Relaxed structures from a DFT study of vanadium on W's site in free-standing monolayer WSe2 (2H) under 2% biaxial tension

They can include metastable forms and reference structures, such as a clean host or a free molecule. Learned potentials proposed many of the starting structures, and made any amorphous part.

A slab (Se72VW35, charge +2, net moment 3 μB), relaxed in r2SCAN+rVV10:
108
Lattice="20.191 0 0 -10.0955 17.4859 0 0 0 19" pbc="T T F"
Se -1.686 4.882 7.848
Se 1.685 4.882 7.847
Se -6.71 13.584 7.849
Se 6.711 13.585 7.849
Se -5.024 16.504 7.848
Se 5.025 16.505 7.848
Se 0 1.947 7.896
Se 3.358 1.938 7.862
Se 6.732 1.944 7.856
Se 10.096 1.944 7.851
Se 13.459 1.945 7.856
Se 16.833 1.938 7.862
Se 5.05 4.857 7.856
Se 8.413 4.857 7.856
Se 11.777 4.857 7.856
Se 15.14 4.857 7.856
Se -3.368 7.775 7.855
Se 0 7.779 7.856
Se 3.368 7.775 7.855
Se 6.731 7.77 7.851
Se 10.095 7.771 7.856
Se 13.459 7.77 7.851
Se -5.045 10.681 7.855
Se -1.68 10.686 7.852
Se 1.681 10.686 7.852
Se 5.045 10.681 7.855
Se 8.414 10.683 7.856
Se 11.776 10.683 7.857
Se -3.357 13.595 7.856
Se 0.001 13.598 7.852
Se 3.359 13.596 7.856
Se 10.096 13.609 7.861
Se -8.408 16.511 7.895
Se -1.677 16.513 7.855
Se 1.678 16.514 7.855
Se 8.409 16.513 7.897
W 6.737 0.001 9.5
W 10.096 0.004 9.5
W 13.455 0.002 9.5
W 5.042 2.91 9.5
W 8.417 2.912 9.5
W 11.774 2.912 9.5
W 15.149 2.91 9.5
W -1.687 2.958 9.5
W 1.687 2.96 9.5
W 0 5.833 9.5
W 3.369 5.832 9.5
W 6.731 5.832 9.5
W 10.095 5.828 9.5
W 13.459 5.833 9.5
W 16.821 5.832 9.5
W -1.684 8.748 9.5
W 1.684 8.748 9.5
W 5.051 8.741 9.5
W 8.409 8.74 9.5
W 11.782 8.739 9.5
W 15.139 8.74 9.5
W -6.729 11.651 9.5
W -3.36 11.652 9.5
W 0 11.657 9.499
W 3.36 11.653 9.5
W 6.729 11.651 9.5
W 10.095 11.664 9.5
W -8.376 14.546 9.501
W 8.379 14.546 9.501
W -5.042 14.568 9.5
W -1.676 14.569 9.5
W 1.677 14.569 9.5
W 5.043 14.569 9.5
V -10.094 17.483 9.501
W -6.69 17.465 9.5
W 6.69 17.467 9.501
Se 0 1.947 11.105
Se 3.358 1.938 11.138
Se 6.732 1.944 11.144
Se 10.096 1.944 11.148
Se 13.459 1.945 11.145
Se 16.833 1.939 11.14
Se 5.05 4.857 11.143
Se 8.413 4.857 11.144
Se 11.777 4.857 11.144
Se 15.14 4.857 11.144
Se -3.368 7.776 11.145
Se 0 7.779 11.143
Se 3.367 7.775 11.144
Se 6.731 7.77 11.148
Se 10.095 7.77 11.144
Se 13.459 7.77 11.148
Se -5.044 10.681 11.145
Se -1.68 10.686 11.147
Se 1.681 10.686 11.147
Se 5.045 10.681 11.145
Se 8.414 10.682 11.144
Se 11.777 10.682 11.144
Se -3.357 13.595 11.144
Se 0.001 13.598 11.147
Se 3.359 13.596 11.144
Se 10.096 13.608 11.141
Se -8.407 16.511 11.106
Se -1.677 16.513 11.145
Se 1.677 16.514 11.145
Se 8.409 16.512 11.106
Se -1.686 4.882 11.153
Se 1.685 4.882 11.153
Se -6.709 13.584 11.152
Se 6.711 13.585 11.152
Se -5.023 16.504 11.153
Se 5.024 16.505 11.153

A slab (Se72VW35, net moment 1 μB), relaxed in r2SCAN+rVV10:
108
Lattice="20.191 0 0 -10.0955 17.4859 0 0 0 19" pbc="T T F"
Se 0.001 1.938 7.899
Se 3.364 1.94 7.856
Se 6.732 1.942 7.857
Se 10.097 1.942 7.857
Se 13.462 1.942 7.859
Se 16.835 1.936 7.865
Se -1.683 4.879 7.853
Se 1.686 4.874 7.855
Se 5.049 4.858 7.856
Se 8.414 4.857 7.856
Se 11.779 4.856 7.858
Se 15.144 4.855 7.858
Se -3.366 7.776 7.857
Se 0.001 7.781 7.855
Se 3.367 7.777 7.854
Se 6.731 7.771 7.857
Se 10.096 7.77 7.856
Se 13.461 7.77 7.856
Se -5.045 10.683 7.855
Se -1.682 10.687 7.856
Se 1.681 10.687 7.857
Se 5.044 10.682 7.855
Se 8.412 10.685 7.858
Se 11.778 10.684 7.858
Se -6.718 13.591 7.855
Se -3.359 13.596 7.856
Se 0 13.598 7.856
Se 3.357 13.594 7.857
Se 6.717 13.589 7.857
Se 10.096 13.602 7.858
Se -8.419 16.517 7.893
Se -5.035 16.507 7.854
Se -1.678 16.512 7.855
Se 1.678 16.512 7.858
Se 5.028 16.502 7.855
Se 8.416 16.515 7.901
W 10.094 -0.001 9.5
W 13.454 -0.001 9.501
W -1.682 2.95 9.499
W 1.69 2.936 9.497
W 5.045 2.912 9.497
W 8.415 2.914 9.498
W 11.779 2.912 9.5
W 15.15 2.91 9.5
W -3.368 5.834 9.499
W 0.001 5.841 9.498
W 3.369 5.838 9.498
W 6.731 5.828 9.498
W 10.096 5.828 9.499
W 13.463 5.828 9.5
W -5.048 8.743 9.499
W -1.682 8.747 9.499
W 1.684 8.746 9.499
W 5.047 8.743 9.499
W 8.414 8.742 9.499
W 11.779 8.741 9.499
W 6.723 11.648 9.5
W -6.725 11.652 9.499
W -3.363 11.654 9.499
W -0.001 11.657 9.5
W 3.363 11.654 9.5
W 10.095 11.66 9.499
W -8.399 14.553 9.498
W -5.039 14.566 9.498
W -1.679 14.57 9.499
W 1.679 14.568 9.501
W 5.037 14.563 9.501
W 8.396 14.554 9.5
V -10.082 17.478 9.499
W -6.708 17.483 9.497
W -3.358 17.483 9.498
W 6.699 17.466 9.501
Se 0.002 1.939 11.097
Se 3.364 1.941 11.138
Se 6.731 1.942 11.138
Se 10.095 1.943 11.142
Se 13.462 1.942 11.142
Se 16.836 1.937 11.135
Se -1.682 4.879 11.145
Se 1.686 4.873 11.141
Se 5.048 4.857 11.139
Se 8.413 4.857 11.141
Se 11.779 4.856 11.141
Se 15.144 4.856 11.141
Se -3.366 7.776 11.141
Se 0.001 7.78 11.142
Se 3.367 7.775 11.143
Se 6.731 7.77 11.14
Se 10.096 7.77 11.141
Se 13.461 7.771 11.142
Se -5.045 10.683 11.143
Se -1.682 10.686 11.143
Se 1.681 10.685 11.143
Se 5.044 10.681 11.144
Se 8.412 10.684 11.14
Se 11.779 10.685 11.139
Se -6.718 13.592 11.141
Se -3.36 13.596 11.142
Se -0.001 13.598 11.144
Se 3.357 13.594 11.144
Se 6.718 13.588 11.143
Se 10.097 13.602 11.14
Se -8.418 16.518 11.103
Se -5.035 16.508 11.141
Se -1.68 16.513 11.143
Se 1.677 16.512 11.143
Se 5.028 16.502 11.147
Se 8.417 16.515 11.099

A slab (Se72VW35, charge +1, net moment 2 μB), relaxed in r2SCAN+rVV10:
108
Lattice="20.191 0 0 -10.0955 17.4859 0 0 0 19" pbc="T T F"
Se 6.706 13.581 7.846
Se 5.02 16.503 7.847
Se -0.002 1.943 7.893
Se 3.371 1.946 7.854
Se 6.734 1.943 7.859
Se 10.094 1.946 7.856
Se 13.461 1.946 7.859
Se 16.833 1.936 7.865
Se -1.681 4.883 7.851
Se 1.688 4.869 7.86
Se 5.05 4.861 7.858
Se 8.416 4.859 7.856
Se 11.778 4.857 7.858
Se 15.141 4.859 7.856
Se -3.366 7.775 7.858
Se 0 7.782 7.856
Se 3.368 7.777 7.854
Se 6.731 7.769 7.856
Se 10.095 7.773 7.858
Se 13.462 7.772 7.855
Se -5.046 10.684 7.858
Se -1.68 10.688 7.855
Se 1.681 10.685 7.856
Se 5.043 10.681 7.857
Se 8.415 10.685 7.858
Se 11.778 10.684 7.856
Se -6.708 13.589 7.85
Se -3.357 13.596 7.856
Se -0.003 13.6 7.856
Se 3.357 13.596 7.858
Se 10.093 13.612 7.866
Se -8.414 16.513 7.892
Se -5.035 16.513 7.86
Se -1.676 16.515 7.854
Se 1.675 16.513 7.856
Se 8.413 16.514 7.905
V 0.023 0.011 9.5
W 3.379 0.007 9.5
W 10.095 0.003 9.501
W 13.452 0 9.5
W 1.695 2.923 9.5
W 5.048 2.916 9.501
W 8.414 2.918 9.501
W 11.776 2.912 9.5
W 15.152 2.915 9.5
W -1.68 2.958 9.5
W 0.001 5.842 9.5
W 3.37 5.841 9.501
W 6.734 5.828 9.501
W 10.097 5.83 9.501
W 13.461 5.832 9.5
W 16.821 5.83 9.5
W -5.049 8.743 9.501
W 1.685 8.744 9.501
W 5.05 8.742 9.501
W 8.41 8.743 9.5
W 11.781 8.742 9.5
W -1.682 8.75 9.501
W -3.36 11.655 9.501
W 0.001 11.659 9.501
W 3.36 11.653 9.5
W 6.727 11.651 9.5
W 10.099 11.664 9.5
W 13.459 11.654 9.5
W 8.367 14.542 9.5
W -8.373 14.553 9.5
W -5.038 14.566 9.501
W -1.681 14.574 9.501
W 1.676 14.57 9.5
W 5.043 14.568 9.5
W -3.352 17.484 9.501
W 6.681 17.463 9.5
Se -0.002 1.943 11.107
Se 3.37 1.946 11.148
Se 6.734 1.943 11.143
Se 10.094 1.946 11.145
Se 13.462 1.945 11.141
Se 16.833 1.935 11.135
Se -1.682 4.883 11.149
Se 1.688 4.869 11.141
Se 5.05 4.861 11.143
Se 8.416 4.859 11.146
Se 11.778 4.857 11.143
Se 15.141 4.859 11.144
Se -3.366 7.775 11.143
Se 0 7.782 11.146
Se 3.368 7.777 11.147
Se 6.731 7.769 11.145
Se 10.095 7.773 11.143
Se 13.462 7.772 11.146
Se -5.046 10.684 11.143
Se -1.68 10.688 11.146
Se 1.681 10.685 11.145
Se 5.043 10.682 11.144
Se 8.416 10.686 11.142
Se 11.778 10.684 11.144
Se -3.358 13.596 11.145
Se -0.003 13.6 11.145
Se 3.358 13.596 11.142
Se 10.093 13.612 11.134
Se -8.414 16.512 11.108
Se -5.036 16.513 11.141
Se -1.676 16.515 11.147
Se 1.676 16.513 11.144
Se 8.413 16.514 11.095
Se -6.708 13.589 11.15
Se 6.706 13.582 11.154
Se 5.02 16.503 11.153

A slab (Se72VW35, charge +1), relaxed in r2SCAN+rVV10:
108
Lattice="20.191 0 0 -10.0955 17.4859 0 0 0 19" pbc="T T F"
Se -1.679 4.88 7.843
Se 5.029 16.499 7.843
Se -0.003 1.914 7.899
Se 3.369 1.949 7.853
Se 6.736 1.94 7.856
Se 10.092 1.941 7.856
Se 13.462 1.946 7.857
Se 16.844 1.932 7.87
Se 1.688 4.859 7.858
Se 5.045 4.856 7.861
Se 8.414 4.86 7.856
Se 11.782 4.854 7.859
Se 15.141 4.853 7.857
Se -3.363 7.771 7.86
Se -0.001 7.774 7.858
Se 3.366 7.778 7.853
Se 6.733 7.769 7.858
Se 10.093 7.768 7.855
Se 13.46 7.775 7.855
Se -5.05 10.685 7.856
Se -1.683 10.691 7.855
Se 1.684 10.684 7.857
Se 5.042 10.68 7.853
Se 8.411 10.687 7.86
Se 11.783 10.681 7.856
Se -6.733 13.606 7.862
Se -3.361 13.597 7.854
Se -0.005 13.597 7.855
Se 3.362 13.599 7.858
Se 6.731 13.594 7.857
Se 10.092 13.593 7.852
Se -8.431 16.524 7.874
Se -5.054 16.513 7.862
Se -1.683 16.516 7.856
Se 1.683 16.512 7.86
Se 8.435 16.53 7.899
W 3.36 0.02 9.5
W 13.466 0.005 9.5
W 1.687 2.914 9.5
W 5.056 2.906 9.501
W 8.414 2.92 9.5
W 11.773 2.907 9.5
W 15.156 2.906 9.5
W -1.677 2.971 9.5
W 0.003 5.826 9.5
W 3.365 5.845 9.501
W 6.729 5.826 9.5
W 10.099 5.826 9.5
W 13.464 5.836 9.5
W 16.824 5.82 9.5
W -5.046 8.742 9.5
W 1.682 8.74 9.5
W 5.049 8.741 9.5
W 8.414 8.745 9.5
W 11.773 8.738 9.5
W -1.681 8.754 9.5
W 6.715 11.648 9.5
W -6.73 11.659 9.5
W -3.369 11.655 9.5
W 0.002 11.655 9.5
W 3.367 11.658 9.5
W 10.105 11.653 9.5
W -5.036 14.564 9.5
W -1.683 14.575 9.5
W 1.673 14.564 9.5
W 5.051 14.57 9.5
W 8.415 14.567 9.5
W 11.757 14.565 9.5
V -10.039 17.451 9.5
W -3.367 17.483 9.5
W 0.001 17.484 9.5
W 6.683 17.451 9.5
Se -0.004 1.914 11.101
Se 3.369 1.949 11.148
Se 6.737 1.94 11.145
Se 10.092 1.941 11.145
Se 13.462 1.945 11.143
Se 16.844 1.932 11.13
Se 1.688 4.859 11.143
Se 5.045 4.857 11.141
Se 8.414 4.86 11.145
Se 11.782 4.854 11.141
Se 15.141 4.853 11.143
Se -3.363 7.771 11.14
Se -0.001 7.774 11.142
Se 3.366 7.778 11.148
Se 6.733 7.77 11.143
Se 10.093 7.768 11.145
Se 13.46 7.775 11.145
Se -5.05 10.685 11.144
Se -1.683 10.691 11.145
Se 1.684 10.684 11.143
Se 5.042 10.681 11.148
Se 8.411 10.688 11.14
Se 11.783 10.681 11.144
Se -6.733 13.605 11.138
Se -3.361 13.597 11.146
Se -0.005 13.597 11.145
Se 3.362 13.599 11.142
Se 6.731 13.594 11.143
Se 10.092 13.593 11.148
Se -8.431 16.524 11.126
Se -5.054 16.513 11.138
Se -1.683 16.516 11.145
Se 1.683 16.512 11.14
Se 8.435 16.53 11.101
Se -1.679 4.88 11.157
Se 5.029 16.499 11.157

A slab (Se72VW35, charge +1, net moment 2 μB), relaxed in HSE06:
108
Lattice="20.1177 0 0 -10.0589 17.4225 0 0 0 19" pbc="T T F"
Se -1.677 4.872 7.849
Se -6.677 13.534 7.849
Se 6.672 13.526 7.845
Se 4.991 16.438 7.845
Se -0.001 1.947 7.893
Se 3.362 1.94 7.853
Se 6.712 1.937 7.861
Se 10.058 1.938 7.859
Se 13.412 1.938 7.862
Se 16.777 1.926 7.874
Se 5.034 4.843 7.861
Se 8.386 4.841 7.858
Se 11.736 4.839 7.861
Se 15.087 4.84 7.858
Se 1.684 4.854 7.863
Se -3.354 7.747 7.862
Se 3.356 7.748 7.856
Se 6.708 7.741 7.859
Se 10.059 7.744 7.861
Se 13.412 7.743 7.858
Se 0.002 7.753 7.859
Se -5.027 10.644 7.862
Se -1.674 10.648 7.857
Se 1.674 10.645 7.858
Se 5.024 10.639 7.86
Se 8.385 10.646 7.862
Se 11.735 10.645 7.858
Se -3.344 13.547 7.859
Se -0.003 13.549 7.858
Se 3.342 13.544 7.862
Se 10.057 13.566 7.874
Se -8.373 16.448 7.893
Se 8.365 16.444 7.909
Se -5.013 16.453 7.863
Se -1.671 16.454 7.856
Se 1.667 16.454 7.86
V 0.024 0.013 9.5
W 3.373 0.012 9.5
W 6.721 -0.001 9.5
W 10.057 0.003 9.5
W 1.696 2.914 9.5
W 5.031 2.904 9.5
W 8.385 2.908 9.5
W 11.734 2.902 9.5
W 15.094 2.906 9.5
W -1.665 2.962 9.5
W -0.002 5.82 9.5
W 3.36 5.82 9.5
W 6.711 5.807 9.5
W 10.06 5.808 9.5
W 13.414 5.81 9.5
W 16.76 5.808 9.5
W -1.675 8.717 9.5
W 1.68 8.713 9.5
W 5.031 8.707 9.5
W 8.38 8.711 9.5
W 11.739 8.711 9.5
W 15.085 8.709 9.5
W -3.347 11.613 9.5
W 0 11.614 9.5
W 3.348 11.608 9.5
W 6.7 11.608 9.5
W 10.063 11.618 9.5
W 13.41 11.611 9.5
W -8.325 14.499 9.5
W -5.019 14.511 9.5
W -1.673 14.52 9.5
W 1.668 14.517 9.5
W 5.021 14.514 9.5
W 8.318 14.477 9.5
W 3.345 17.42 9.5
W 6.638 17.388 9.5
Se -0.001 1.948 11.107
Se 3.361 1.94 11.146
Se 6.711 1.937 11.139
Se 10.058 1.938 11.141
Se 13.412 1.938 11.138
Se 16.777 1.926 11.126
Se 5.034 4.843 11.139
Se 8.386 4.841 11.142
Se 11.736 4.839 11.139
Se 15.087 4.84 11.142
Se 1.684 4.853 11.137
Se -3.354 7.747 11.138
Se 3.356 7.748 11.143
Se 6.708 7.741 11.141
Se 10.059 7.744 11.139
Se 13.412 7.743 11.142
Se 0.002 7.753 11.141
Se -5.027 10.644 11.138
Se -1.674 10.648 11.143
Se 1.674 10.645 11.141
Se 5.024 10.639 11.14
Se 8.385 10.646 11.138
Se 11.735 10.645 11.142
Se -3.344 13.547 11.141
Se -0.003 13.549 11.142
Se 3.342 13.544 11.138
Se 10.056 13.566 11.126
Se -8.372 16.448 11.107
Se 8.365 16.444 11.091
Se -5.013 16.453 11.137
Se -1.67 16.454 11.144
Se 1.667 16.454 11.14
Se -1.677 4.872 11.15
Se -6.677 13.534 11.151
Se 6.672 13.525 11.155
Se 4.991 16.438 11.155

A slab (Se72VW35, charge +1), relaxed in HSE06:
108
Lattice="20.1177 0 0 -10.0589 17.4225 0 0 0 19" pbc="T T F"
Se -1.673 4.871 7.836
Se 5.005 16.435 7.837
Se -0.001 1.903 7.913
Se 3.361 1.94 7.852
Se 6.712 1.935 7.858
Se 10.056 1.935 7.858
Se 13.413 1.938 7.86
Se 16.784 1.924 7.879
Se 1.683 4.842 7.86
Se 5.03 4.841 7.863
Se 8.384 4.842 7.858
Se 11.738 4.838 7.863
Se 15.087 4.837 7.86
Se -3.353 7.745 7.865
Se 0.001 7.747 7.862
Se 3.355 7.749 7.854
Se 6.709 7.742 7.86
Se 10.058 7.741 7.858
Se 13.411 7.746 7.858
Se -5.031 10.648 7.859
Se 1.677 10.647 7.861
Se 5.026 10.642 7.855
Se 8.382 10.647 7.864
Se 11.739 10.642 7.859
Se -1.678 10.652 7.858
Se -3.352 13.55 7.858
Se -0.005 13.549 7.858
Se 3.351 13.548 7.863
Se 6.707 13.544 7.862
Se 10.059 13.542 7.853
Se -6.713 13.556 7.868
Se -8.398 16.463 7.862
Se -5.037 16.457 7.868
Se -1.678 16.455 7.859
Se 1.676 16.454 7.866
Se 8.409 16.471 7.914
W 3.335 0.017 9.5
W 6.709 0.003 9.5
W 10.056 0.002 9.5
W 13.423 0.004 9.5
W 1.694 2.903 9.499
W 5.036 2.897 9.499
W 8.384 2.908 9.5
W 11.732 2.896 9.5
W 15.095 2.9 9.5
W -1.669 2.983 9.499
W -0.003 5.803 9.499
W 3.353 5.823 9.499
W 6.708 5.806 9.499
W 10.059 5.807 9.5
W 13.417 5.814 9.5
W 16.767 5.796 9.5
W -1.675 8.722 9.5
W 1.681 8.71 9.499
W 5.029 8.711 9.499
W 8.385 8.71 9.5
W 11.732 8.707 9.5
W 15.085 8.713 9.5
W -3.355 11.615 9.5
W -0.001 11.615 9.5
W 3.356 11.611 9.5
W 6.693 11.607 9.5
W 10.068 11.613 9.5
W 13.41 11.611 9.5
W -5.022 14.514 9.5
W -1.678 14.52 9.5
W 1.669 14.512 9.5
W 5.032 14.523 9.501
W 8.392 14.504 9.501
W 11.71 14.525 9.501
V -9.963 17.367 9.5
W 6.641 17.377 9.501
Se -0.001 1.904 11.086
Se 3.361 1.94 11.147
Se 6.712 1.936 11.141
Se 10.055 1.935 11.142
Se 13.413 1.938 11.14
Se 16.785 1.925 11.121
Se 1.683 4.842 11.138
Se 5.029 4.841 11.135
Se 8.384 4.842 11.141
Se 11.738 4.838 11.136
Se 15.087 4.838 11.14
Se -3.353 7.744 11.134
Se 0.002 7.747 11.136
Se 3.355 7.749 11.144
Se 6.708 7.742 11.139
Se 10.057 7.741 11.142
Se 13.411 7.746 11.142
Se -5.031 10.648 11.141
Se 1.677 10.646 11.139
Se 5.025 10.642 11.145
Se 8.382 10.646 11.136
Se 11.739 10.641 11.142
Se -1.677 10.652 11.142
Se -3.351 13.55 11.142
Se -0.005 13.549 11.142
Se 3.351 13.548 11.137
Se 6.707 13.544 11.139
Se 10.059 13.541 11.149
Se -6.712 13.555 11.133
Se -8.398 16.464 11.139
Se -5.036 16.457 11.132
Se -1.678 16.455 11.141
Se 1.675 16.454 11.134
Se 8.409 16.471 11.087
Se -1.672 4.871 11.163
Se 5.004 16.435 11.164

A slab (Se72VW35, net moment 1 μB), relaxed in HSE06:
108
Lattice="20.1177 0 0 -10.0589 17.4225 0 0 0 19" pbc="T T F"
Se 0.006 1.939 7.904
Se 3.356 1.935 7.859
Se 6.708 1.937 7.863
Se 10.059 1.936 7.861
Se 13.415 1.935 7.861
Se 16.785 1.924 7.877
Se 5.031 4.842 7.863
Se 8.384 4.84 7.861
Se 11.738 4.838 7.863
Se 15.091 4.837 7.861
Se -1.674 4.873 7.851
Se 1.683 4.857 7.86
Se -3.355 7.75 7.863
Se 3.355 7.75 7.859
Se 6.707 7.743 7.862
Se 10.06 7.742 7.861
Se 13.412 7.743 7.861
Se 0.002 7.755 7.86
Se -5.029 10.647 7.86
Se 1.674 10.648 7.861
Se 5.025 10.642 7.859
Se 8.381 10.645 7.863
Se 11.736 10.645 7.863
Se -1.677 10.65 7.86
Se -6.701 13.546 7.862
Se -3.351 13.55 7.862
Se -0.003 13.55 7.86
Se 3.344 13.543 7.86
Se 6.694 13.536 7.86
Se 10.061 13.549 7.859
Se 5.001 16.436 7.85
Se 8.382 16.449 7.904
Se -8.387 16.457 7.886
Se -5.023 16.452 7.862
Se -1.676 16.454 7.86
Se 1.67 16.453 7.862
W 3.369 0.004 9.501
W 6.711 -0.001 9.501
W 10.056 0.001 9.5
W 13.407 -0.002 9.5
W 1.693 2.927 9.501
W 5.029 2.904 9.501
W 8.385 2.905 9.501
W 11.738 2.9 9.5
W 15.095 2.9 9.5
W -1.662 2.963 9.5
W -3.354 5.812 9.5
W 0.001 5.822 9.5
W 3.357 5.821 9.5
W 6.708 5.807 9.501
W 10.06 5.807 9.5
W 13.416 5.807 9.5
W -5.032 8.714 9.5
W -1.675 8.718 9.5
W 1.679 8.715 9.5
W 5.028 8.712 9.5
W 8.384 8.709 9.5
W 11.736 8.708 9.5
W -6.702 11.611 9.5
W -3.352 11.614 9.5
W -0.002 11.616 9.5
W 3.351 11.611 9.5
W 6.697 11.605 9.5
W 10.058 11.615 9.501
W -5.026 14.516 9.501
W -1.675 14.519 9.5
W 1.671 14.514 9.5
W 5.017 14.511 9.5
W 8.371 14.493 9.501
W 11.739 14.503 9.501
V -10.027 17.404 9.501
W 6.661 17.38 9.5
Se 0.005 1.939 11.097
Se 3.356 1.936 11.142
Se 6.708 1.937 11.138
Se 10.06 1.936 11.14
Se 13.416 1.935 11.139
Se 16.785 1.924 11.123
Se 5.031 4.842 11.138
Se 8.384 4.84 11.14
Se 11.738 4.838 11.137
Se 15.091 4.837 11.139
Se -1.674 4.873 11.15
Se 1.683 4.858 11.141
Se -3.355 7.75 11.138
Se 3.355 7.75 11.142
Se 6.707 7.743 11.139
Se 10.06 7.742 11.14
Se 13.412 7.742 11.14
Se 0.002 7.755 11.14
Se -5.028 10.647 11.141
Se 1.674 10.648 11.139
Se 5.025 10.642 11.142
Se 8.381 10.645 11.138
Se 11.736 10.645 11.138
Se -1.677 10.65 11.141
Se -6.7 13.546 11.14
Se -3.351 13.55 11.139
Se -0.003 13.55 11.141
Se 3.344 13.543 11.14
Se 6.693 13.536 11.141
Se 10.06 13.549 11.142
Se 5.001 16.436 11.149
Se 8.381 16.448 11.097
Se -8.387 16.457 11.116
Se -5.022 16.452 11.14
Se -1.676 16.454 11.141
Se 1.67 16.453 11.137

A slab (Se72VW35, charge +2, net moment 1 μB), relaxed in HSE06:
108
Lattice="20.1177 0 0 -10.0589 17.4225 0 0 0 19" pbc="T T F"
Se 3.359 1.939 7.849
Se -1.68 4.871 7.845
Se -6.68 13.532 7.846
Se 6.671 13.528 7.84
Se 4.993 16.435 7.84
Se 0.001 1.945 7.892
Se 6.712 1.94 7.86
Se 10.062 1.936 7.855
Se 13.411 1.936 7.861
Se 16.779 1.926 7.875
Se 5.037 4.842 7.86
Se 8.384 4.84 7.857
Se 11.737 4.842 7.86
Se 15.09 4.838 7.855
Se 1.683 4.855 7.862
Se -3.354 7.749 7.861
Se 3.353 7.747 7.855
Se 6.708 7.745 7.855
Se 10.063 7.742 7.86
Se 13.409 7.741 7.856
Se 0.004 7.75 7.858
Se -5.025 10.642 7.862
Se -1.677 10.647 7.855
Se 1.674 10.648 7.856
Se 5.027 10.637 7.858
Se 8.383 10.645 7.861
Se 11.735 10.648 7.855
Se 0 13.547 7.856
Se 3.34 13.543 7.863
Se -3.344 13.55 7.858
Se 10.058 13.567 7.875
Se 8.361 16.442 7.909
Se -8.374 16.45 7.892
Se -5.013 16.452 7.862
Se -1.673 16.452 7.855
Se 1.667 16.457 7.858
V 0.02 0.012 9.5
W 3.374 0.014 9.5
W 6.72 0.003 9.5
W 10.054 0.002 9.5
W 1.7 2.915 9.5
W 5.026 2.901 9.5
W 8.391 2.904 9.5
W 11.732 2.905 9.5
W 15.092 2.906 9.5
W -1.657 2.964 9.5
W -0.007 5.816 9.5
W 3.364 5.818 9.5
W 6.711 5.815 9.5
W 10.058 5.806 9.5
W 13.419 5.808 9.5
W 16.76 5.808 9.5
W -1.671 8.716 9.5
W 1.679 8.717 9.5
W 5.029 8.705 9.5
W 8.382 8.708 9.5
W 11.739 8.716 9.5
W 15.081 8.706 9.5
W -3.346 11.617 9.5
W -0.003 11.612 9.5
W 3.35 11.604 9.5
W 6.699 11.615 9.5
W 10.064 11.617 9.5
W 13.41 11.61 9.5
W -8.321 14.505 9.5
W -5.025 14.507 9.5
W -1.669 14.517 9.5
W 1.665 14.521 9.5
W 5.023 14.514 9.5
W 8.315 14.472 9.5
W 3.35 17.416 9.5
W 6.632 17.387 9.5
Se 0.001 1.945 11.107
Se 6.712 1.94 11.14
Se 10.062 1.936 11.145
Se 13.411 1.936 11.139
Se 16.779 1.926 11.125
Se 5.037 4.842 11.14
Se 8.383 4.84 11.142
Se 11.737 4.842 11.14
Se 15.09 4.838 11.145
Se 1.684 4.855 11.137
Se -3.354 7.749 11.139
Se 3.353 7.746 11.145
Se 6.708 7.745 11.145
Se 10.062 7.742 11.14
Se 13.409 7.741 11.144
Se 0.004 7.75 11.142
Se -5.025 10.642 11.139
Se -1.677 10.646 11.145
Se 1.674 10.648 11.144
Se 5.027 10.637 11.142
Se 8.383 10.645 11.139
Se 11.735 10.648 11.145
Se 0 13.547 11.144
Se 3.34 13.543 11.137
Se -3.344 13.55 11.143
Se 10.058 13.567 11.125
Se 8.361 16.442 11.091
Se -8.374 16.45 11.107
Se -5.013 16.452 11.137
Se -1.674 16.452 11.145
Se 1.667 16.457 11.142
Se 3.359 1.939 11.151
Se -1.68 4.871 11.154
Se -6.68 13.532 11.154
Se 6.671 13.528 11.16
Se 4.993 16.435 11.16
